Relaxed structures: I-42d CuGaTe2(110) on P4mm BaTiO3(100)

2 cells of CuGaTe2(110) on 6 of BaTiO3(100), with [1-10] along [001]; the film is strained by −0.4% and −4.9% in the plane and +1.6% along its normal. The learned potential PET-MAD placed the film on the substrate, for up to three pairs of terminations. DFT then relaxed up to 6 Å on each side of the interface, with the rest of the substrate held and the rest of the film rigid, and the same atoms of each slab alone.

The interface (30 Ba, 22 Cu, 22 Ga, 90 O, 44 Te and 30 Ti atoms), relaxed in r2SCAN+rVV10:
238
Lattice="0 8.0758 0 -11.9285 0 0 0 0 56" pbc="T T F"
Ba -11.919 0.02 6.708
Ba -7.943 0.02 6.708
Ba -3.966 0.02 6.708
O -9.947 1.968 6.662
O -5.971 1.968 6.662
O -1.995 1.968 6.662
Ba -11.919 4.058 6.708
Ba -7.943 4.058 6.708
Ba -3.966 4.058 6.708
O -9.947 6.006 6.662
O -5.971 6.006 6.662
O -1.995 6.006 6.662
O -7.961 1.98 8.573
O -3.985 1.98 8.573
O -0.009 1.98 8.573
Ti -9.925 2.074 8.555
Ti -5.949 2.074 8.555
Ti -1.972 2.074 8.555
O -9.943 3.969 8.565
O -5.966 3.969 8.565
O -1.99 3.969 8.565
O -7.961 6.018 8.573
O -3.985 6.018 8.573
O -0.009 6.018 8.573
Ti -9.925 6.112 8.555
Ti -5.949 6.112 8.555
Ti -1.972 6.112 8.555
O -9.943 8.007 8.565
O -5.966 8.007 8.565
O -1.99 8.007 8.565
Ba -11.925 0.014 10.613
Ba -7.949 0.014 10.613
Ba -3.973 0.014 10.613
O -9.943 1.972 10.602
O -5.966 1.972 10.602
O -1.99 1.972 10.602
Ba -11.925 4.052 10.613
Ba -7.949 4.052 10.613
Ba -3.973 4.052 10.613
O -9.943 6.01 10.602
O -5.966 6.01 10.602
O -1.99 6.01 10.602
O -7.952 1.974 12.573
O -3.976 1.974 12.573
O 0 1.974 12.573
Ti -9.94 2.087 12.573
Ti -5.964 2.087 12.573
Ti -1.988 2.087 12.573
O -9.94 3.953 12.573
O -5.964 3.953 12.573
O -1.988 3.953 12.573
O -7.952 6.012 12.573
O -3.976 6.012 12.573
O 0 6.012 12.573
Ti -9.94 6.125 12.573
Ti -5.964 6.125 12.573
Ti -1.988 6.125 12.573
O -9.94 7.991 12.573
O -5.964 7.991 12.573
O -1.988 7.991 12.573
Ba -7.952 0.013 14.561
Ba -3.976 0.013 14.561
Ba 0 0.013 14.561
O -9.94 1.974 14.561
O -5.964 1.974 14.561
O -1.988 1.974 14.561
Ba -7.952 4.051 14.561
Ba -3.976 4.051 14.561
Ba 0 4.051 14.561
O -9.94 6.012 14.561
O -5.964 6.012 14.561
O -1.988 6.012 14.561
O -7.952 1.974 16.549
O -3.976 1.974 16.549
O 0 1.974 16.549
Ti -9.94 2.087 16.549
Ti -5.964 2.087 16.549
Ti -1.988 2.087 16.549
O -9.94 3.953 16.549
O -5.964 3.953 16.549
O -1.988 3.953 16.549
O -7.952 6.012 16.549
O -3.976 6.012 16.549
O 0 6.012 16.549
Ti -9.94 6.125 16.549
Ti -5.964 6.125 16.549
Ti -1.988 6.125 16.549
O -9.94 7.991 16.549
O -5.964 7.991 16.549
O -1.988 7.991 16.549
Ba -7.952 0.013 18.537
Ba -3.976 0.013 18.537
Ba 0 0.013 18.537
O -9.94 1.974 18.537
O -5.964 1.974 18.537
O -1.988 1.974 18.537
Ba -7.952 4.051 18.537
Ba -3.976 4.051 18.537
Ba 0 4.051 18.537
O -9.94 6.012 18.537
O -5.964 6.012 18.537
O -1.988 6.012 18.537
O -11.88 1.962 20.53
O -7.928 1.966 20.52
O -3.944 1.969 20.507
Ti -10.001 2.111 20.498
Ti -6.015 2.098 20.517
Ti -2.06 2.096 20.532
O -9.945 3.949 20.518
O -5.974 3.941 20.519
O -1.979 3.938 20.529
O -7.991 6.002 20.519
O -3.994 5.997 20.518
O -0.022 6.002 20.519
Ti -9.897 6.136 20.498
Ti -5.907 6.128 20.525
Ti -1.946 6.127 20.517
O -9.943 7.98 20.549
O -5.96 7.973 20.514
O -1.986 7.971 20.522
Ba -7.922 0.01 22.518
O -1.977 1.944 22.499
O -5.905 1.954 22.482
O -9.951 5.992 22.537
O -5.949 5.987 22.494
O -1.974 5.984 22.514
O -9.914 2.069 22.555
Ba -7.952 4.033 22.559
Ba -4.004 4.047 22.578
Ba -0.035 4.048 22.585
Ba -3.99 8.073 22.582
Ba -0.06 8.07 22.557
O -7.857 1.913 24.349
O -7.962 5.981 24.336
Ti -10.026 1.932 24.413
O -11.81 1.98 24.421
Ti -6.04 2.108 24.415
Ti -2.112 2.113 24.444
O -1.973 3.897 24.449
Ti -6.069 6.14 24.445
Ti -2.116 6.121 24.44
Ti -9.962 6.236 24.394
O -3.922 1.931 24.503
O -5.968 3.889 24.464
O -11.722 5.936 24.517
O -3.933 5.979 24.518
O -5.955 7.9 24.472
O -1.953 7.899 24.464
O -9.897 8.058 24.524
O -9.723 3.687 25.225
Ga -8.8 3.811 26.833
Te -7.277 1.673 27.215
Te -7.197 5.795 27.21
Te -1.493 1.773 27.261
Te -1.679 5.732 27.347
Cu -8.61 7.715 27.796
Ga -2.906 7.9 27.935
Cu -2.836 3.658 28.015
Te -10.328 3.715 29.199
Cu -0.104 1.871 29.432
Ga -11.925 5.724 29.421
Te -10.508 7.915 29.375
Cu -6.276 5.8 29.532
Ga -6.181 1.813 29.567
Te -4.649 3.882 29.625
Te -4.694 7.755 29.737
Cu -9.221 3.767 31.528
Te -1.516 1.719 31.555
Te -7.628 5.726 31.638
Te -1.485 5.84 31.63
Ga -9.136 7.827 31.626
Te -7.616 1.837 31.739
Ga -3.075 3.788 31.692
Cu -3.068 7.807 31.688
Cu -6.137 1.761 33.795
Ga -0.148 1.76 33.799
Te -4.559 3.722 33.841
Te -10.525 3.835 33.752
Ga -6.113 5.798 33.799
Cu -0.173 5.799 33.795
Te -10.524 7.76 33.841
Te -4.561 7.873 33.752
Te -7.538 1.701 35.908
Te -1.574 5.739 35.908
Te -1.581 1.817 35.998
Ga -9.094 3.777 35.953
Cu -3.156 3.781 35.953
Te -7.545 5.854 35.998
Cu -9.12 7.819 35.953
Ga -3.13 7.815 35.953
Ga -6.113 1.76 38.112
Cu -0.173 1.761 38.108
Te -4.561 3.835 38.066
Cu -6.137 5.799 38.108
Ga -0.148 5.798 38.112
Te -10.525 7.873 38.066
Te -10.524 3.722 38.154
Te -4.559 7.76 38.154
Te -1.574 1.701 40.222
Te -7.538 5.739 40.222
Te -7.545 1.817 40.311
Cu -9.12 3.781 40.266
Ga -3.13 3.777 40.267
Te -1.581 5.854 40.311
Ga -9.094 7.815 40.267
Cu -3.156 7.819 40.266
Cu -6.137 1.761 42.422
Ga -0.148 1.76 42.426
Te -10.525 3.835 42.379
Ga -6.113 5.798 42.426
Cu -0.173 5.799 42.422
Te -4.561 7.873 42.379
Te -4.559 3.722 42.468
Te -10.524 7.76 42.468
Te -7.511 1.714 44.535
Te -1.546 5.751 44.535
Ga -9.11 3.756 44.575
Cu -3.141 3.792 44.567
Cu -9.105 7.83 44.567
Ga -3.146 7.794 44.575
Te -1.584 1.799 44.661
Te -7.548 5.837 44.661
Ga -6.04 1.823 46.727
Te -10.577 3.692 46.737
Te -4.573 3.953 46.662
Ga -0.076 5.861 46.727
Te -4.612 7.73 46.737
Te -10.537 7.991 46.662
Cu -0.425 1.801 46.974
Cu -6.389 5.839 46.974
Cu -8.6 3.855 48.227
Cu -2.636 7.893 48.227
Ga -2.559 3.646 48.268
Ga -8.523 7.684 48.268
Te -7.358 1.793 48.971
Te -1.393 5.831 48.971
Te -1.447 1.685 49.329
Te -7.411 5.723 49.329

The strained slab of I-42d CuGaTe2(110) alone (22 Cu, 22 Ga and 44 Te atoms), relaxed in r2SCAN+rVV10:
88
Lattice="0 8.0758 0 -11.9285 0 0 0 0 35.84" pbc="T T F"
Te -1.441 1.833 6.726
Te -7.406 5.873 6.725
Te -7.377 1.717 7.053
Te -1.413 5.754 7.054
Cu -2.631 3.698 7.801
Ga -8.536 3.909 7.754
Cu -8.595 7.737 7.8
Ga -2.573 7.945 7.753
Cu -0.397 1.723 9.059
Cu -6.362 5.76 9.059
Ga -6.037 1.702 9.3
Te -4.597 3.869 9.288
Ga -0.072 5.74 9.299
Te -10.561 7.907 9.288
Te -10.534 3.599 9.376
Te -4.57 7.637 9.376
Te -1.579 1.708 11.364
Te -7.543 5.745 11.364
Te -7.505 1.797 11.495
Cu -9.094 3.752 11.466
Ga -3.133 3.791 11.46
Te -1.54 5.835 11.495
Ga -9.097 7.829 11.46
Cu -3.13 7.79 11.466
Cu -6.132 1.739 13.606
Ga -0.143 1.738 13.61
Te -10.519 3.813 13.564
Ga -6.107 5.776 13.61
Cu -0.168 5.777 13.606
Te -4.555 7.851 13.564
Te -4.554 3.699 13.652
Te -10.518 7.737 13.652
Te -7.533 1.679 15.72
Te -1.569 5.716 15.72
Te -1.575 1.794 15.809
Ga -9.088 3.755 15.764
Cu -3.151 3.759 15.764
Te -7.54 5.832 15.809
Cu -9.115 7.796 15.764
Ga -3.124 7.793 15.764
Ga -6.107 1.738 17.924
Cu -0.168 1.739 17.919
Te -4.555 3.813 17.877
Cu -6.132 5.777 17.919
Ga -0.143 5.776 17.924
Te -10.519 7.851 17.877
Te -10.518 3.699 17.966
Te -4.554 7.737 17.966
Te -1.569 1.679 20.033
Te -7.533 5.716 20.033
Te -7.54 1.794 20.122
Cu -9.115 3.759 20.078
Ga -3.124 3.755 20.078
Te -1.575 5.832 20.122
Ga -9.088 7.793 20.078
Cu -3.151 7.796 20.078
Cu -6.132 1.739 22.233
Ga -0.143 1.738 22.237
Te -10.519 3.813 22.191
Ga -6.107 5.776 22.237
Cu -0.168 5.777 22.233
Te -4.555 7.851 22.191
Te -4.554 3.699 22.279
Te -10.518 7.737 22.279
Te -7.505 1.691 24.346
Te -1.541 5.729 24.346
Ga -9.104 3.734 24.387
Cu -3.135 3.77 24.378
Cu -9.1 7.808 24.378
Ga -3.14 7.772 24.387
Te -1.579 1.776 24.472
Te -7.543 5.814 24.472
Ga -6.035 1.801 26.538
Te -10.571 3.669 26.548
Te -4.567 3.931 26.474
Ga -0.07 5.838 26.538
Te -4.607 7.707 26.548
Te -10.532 7.969 26.474
Cu -0.419 1.778 26.785
Cu -6.383 5.816 26.785
Cu -8.595 3.832 28.038
Cu -2.63 7.87 28.038
Ga -2.553 3.624 28.079
Ga -8.517 7.662 28.079
Te -7.352 1.771 28.783
Te -1.388 5.809 28.783
Te -1.441 1.663 29.14
Te -7.405 5.7 29.14

The interface (30 Ba, 22 Cu, 22 Ga, 90 O, 44 Te and 30 Ti atoms), relaxed in r2SCAN+rVV10:
238
Lattice="0 8.0758 0 -11.9285 0 0 0 0 57.6" pbc="T T F"
O -11.832 1.929 7.202
O -7.856 1.929 7.202
O -3.88 1.929 7.202
O -9.893 3.887 7.224
O -5.917 3.887 7.224
O -1.941 3.887 7.224
O -11.832 5.967 7.202
O -7.856 5.967 7.202
O -3.88 5.967 7.202
O -9.893 7.925 7.224
O -5.917 7.925 7.224
O -1.941 7.925 7.224
Ti -10.016 2.096 7.335
Ti -6.04 2.096 7.335
Ti -2.064 2.096 7.335
Ti -10.016 6.134 7.335
Ti -6.04 6.134 7.335
Ti -2.064 6.134 7.335
Ba -7.971 0.009 9.135
Ba -3.995 0.009 9.135
Ba -0.019 0.009 9.135
Ba -7.971 4.047 9.135
Ba -3.995 4.047 9.135
Ba -0.019 4.047 9.135
O -9.918 1.966 9.215
O -5.942 1.966 9.215
O -1.965 1.966 9.215
O -9.918 6.004 9.215
O -5.942 6.004 9.215
O -1.965 6.004 9.215
O -11.88 1.962 11.202
O -7.904 1.962 11.202
O -3.928 1.962 11.202
Ti -10.009 2.101 11.22
Ti -6.033 2.101 11.22
Ti -2.057 2.101 11.22
O -9.921 3.935 11.205
O -5.945 3.935 11.205
O -1.969 3.935 11.205
O -11.88 6 11.202
O -7.904 6 11.202
O -3.928 6 11.202
Ti -10.009 6.139 11.22
Ti -6.033 6.139 11.22
Ti -2.057 6.139 11.22
O -9.921 7.973 11.205
O -5.945 7.973 11.205
O -1.969 7.973 11.205
Ba -7.952 0.013 13.188
Ba -3.976 0.013 13.188
Ba 0 0.013 13.188
O -9.94 1.974 13.188
O -5.964 1.974 13.188
O -1.988 1.974 13.188
Ba -7.952 4.051 13.188
Ba -3.976 4.051 13.188
Ba 0 4.051 13.188
O -9.94 6.012 13.188
O -5.964 6.012 13.188
O -1.988 6.012 13.188
O -7.952 1.974 15.176
O -3.976 1.974 15.176
O 0 1.974 15.176
Ti -9.94 2.087 15.176
Ti -5.964 2.087 15.176
Ti -1.988 2.087 15.176
O -9.94 3.953 15.176
O -5.964 3.953 15.176
O -1.988 3.953 15.176
O -7.952 6.012 15.176
O -3.976 6.012 15.176
O 0 6.012 15.176
Ti -9.94 6.125 15.176
Ti -5.964 6.125 15.176
Ti -1.988 6.125 15.176
O -9.94 7.991 15.176
O -5.964 7.991 15.176
O -1.988 7.991 15.176
Ba -7.952 0.013 17.164
Ba -3.976 0.013 17.164
Ba 0 0.013 17.164
O -9.94 1.974 17.164
O -5.964 1.974 17.164
O -1.988 1.974 17.164
Ba -7.952 4.051 17.164
Ba -3.976 4.051 17.164
Ba 0 4.051 17.164
O -9.94 6.012 17.164
O -5.964 6.012 17.164
O -1.988 6.012 17.164
O -7.952 1.974 19.152
O -3.976 1.974 19.152
O 0 1.974 19.152
Ti -9.94 2.087 19.152
Ti -5.964 2.087 19.152
Ti -1.988 2.087 19.152
O -9.94 3.953 19.152
O -5.964 3.953 19.152
O -1.988 3.953 19.152
O -7.952 6.012 19.152
O -3.976 6.012 19.152
O 0 6.012 19.152
Ti -9.94 6.125 19.152
Ti -5.964 6.125 19.152
Ti -1.988 6.125 19.152
O -9.94 7.991 19.152
O -5.964 7.991 19.152
O -1.988 7.991 19.152
Ba -3.974 0.011 21.121
O -5.99 1.972 21.124
O -1.965 1.97 21.119
Ba -3.976 4.047 21.123
Ba -7.926 4.072 21.129
Ba -0.022 4.071 21.125
O -9.944 6.006 21.121
O -5.971 6.011 21.114
O -1.989 6.011 21.112
Ba -7.924 8.062 21.127
Ba -0.025 8.062 21.126
O -9.938 1.982 21.184
Ti -9.938 2.054 23.039
O -3.979 1.986 23.143
O -1.982 3.966 23.146
O -7.97 6.024 23.144
O -3.985 6.015 23.143
O -0.007 6.02 23.132
O -11.89 1.964 23.203
O -7.996 1.962 23.217
Ti -5.951 2.069 23.196
Ti -1.99 2.071 23.188
O -9.942 3.919 23.214
O -5.973 3.963 23.158
Ti -9.93 6.13 23.194
Ti -5.938 6.115 23.182
Ti -1.975 6.111 23.18
O -9.944 8.036 23.201
O -5.964 8.011 23.154
O -1.99 8.008 23.154
O -1.984 1.973 25.041
O -9.967 5.998 25.038
O -5.981 6.007 25.043
O -1.981 5.996 25.042
Ba -3.957 0.032 25.068
O -5.962 1.962 25.059
Ba -7.919 4.081 25.075
Ba -3.972 4.07 25.069
Ba -0.026 4.063 25.068
Ba -7.913 8.054 25.092
Ba -0.032 8.066 25.108
O -9.972 1.89 25.36
Te -9.846 2.202 27.441
Te -4.013 6.314 28.248
Te -9.868 6.277 28.297
Te -3.988 2.318 28.39
Cu -10.938 0.463 28.871
Ga -5.281 0.216 29.096
Cu -5.253 4.356 29.066
Ga -10.673 3.885 29.288
Cu -9.041 2.431 30.286
Cu -2.722 6.473 30.449
Te -0.987 0.285 30.452
Te -1.053 4.511 30.518
Ga -2.515 2.4 30.599
Te -7.168 4.264 30.611
Ga -8.633 6.429 30.568
Te -7.255 0.556 30.695
Te -4.08 6.46 32.632
Ga -11.604 0.298 32.736
Cu -5.676 0.362 32.704
Te -10.082 2.395 32.696
Cu -11.672 4.37 32.696
Ga -5.618 4.352 32.733
Te -4.042 2.285 32.755
Te -10.053 6.307 32.788
Te -7.07 0.282 34.836
Te -1.106 4.32 34.836
Te -1.105 0.395 34.924
Ga -8.622 2.357 34.882
Cu -2.683 2.356 34.878
Te -7.069 4.433 34.924
Cu -8.647 6.394 34.878
Ga -2.658 6.395 34.882
Cu -11.63 0.336 37.037
Ga -5.639 0.34 37.037
Te -4.084 2.416 36.992
Ga -11.603 4.378 37.037
Cu -5.666 4.374 37.037
Te -10.048 6.454 36.992
Te -10.055 2.3 37.081
Te -4.091 6.338 37.081
Te -1.106 0.282 39.15
Te -7.07 4.32 39.15
Te -7.069 0.395 39.238
Cu -8.647 2.356 39.192
Ga -2.658 2.357 39.196
Te -1.105 4.433 39.238
Ga -8.622 6.395 39.196
Cu -2.683 6.394 39.192
Te -10.048 2.416 41.305
Te -4.084 6.454 41.305
Ga -11.603 0.34 41.35
Cu -5.666 0.336 41.35
Te -4.091 2.3 41.395
Cu -11.63 4.374 41.35
Ga -5.639 4.378 41.35
Te -10.055 6.338 41.395
Te -7.07 0.282 43.463
Ga -8.622 2.357 43.509
Cu -2.683 2.356 43.505
Te -1.106 4.32 43.463
Cu -8.647 6.394 43.505
Ga -2.658 6.395 43.509
Te -1.105 0.395 43.551
Te -7.069 4.433 43.551
Te -4.056 2.404 45.618
Te -10.02 6.441 45.618
Cu -11.615 0.325 45.651
Ga -5.655 0.361 45.659
Te -10.058 2.318 45.744
Ga -11.619 4.399 45.659
Cu -5.65 4.363 45.651
Te -4.094 6.356 45.744
Te -1.118 0.164 47.746
Te -7.083 4.202 47.746
Te -7.122 0.425 47.82
Ga -2.586 2.294 47.811
Te -1.158 4.463 47.82
Ga -8.55 6.332 47.811
Cu -8.899 2.316 48.058
Cu -2.934 6.354 48.058
Cu -5.146 0.262 49.31
Cu -11.11 4.3 49.31
Ga -11.033 0.471 49.352
Ga -5.068 4.509 49.352
Te -3.903 2.324 50.055
Te -9.867 6.362 50.055
Te -9.92 2.432 50.412
Te -3.956 6.47 50.412
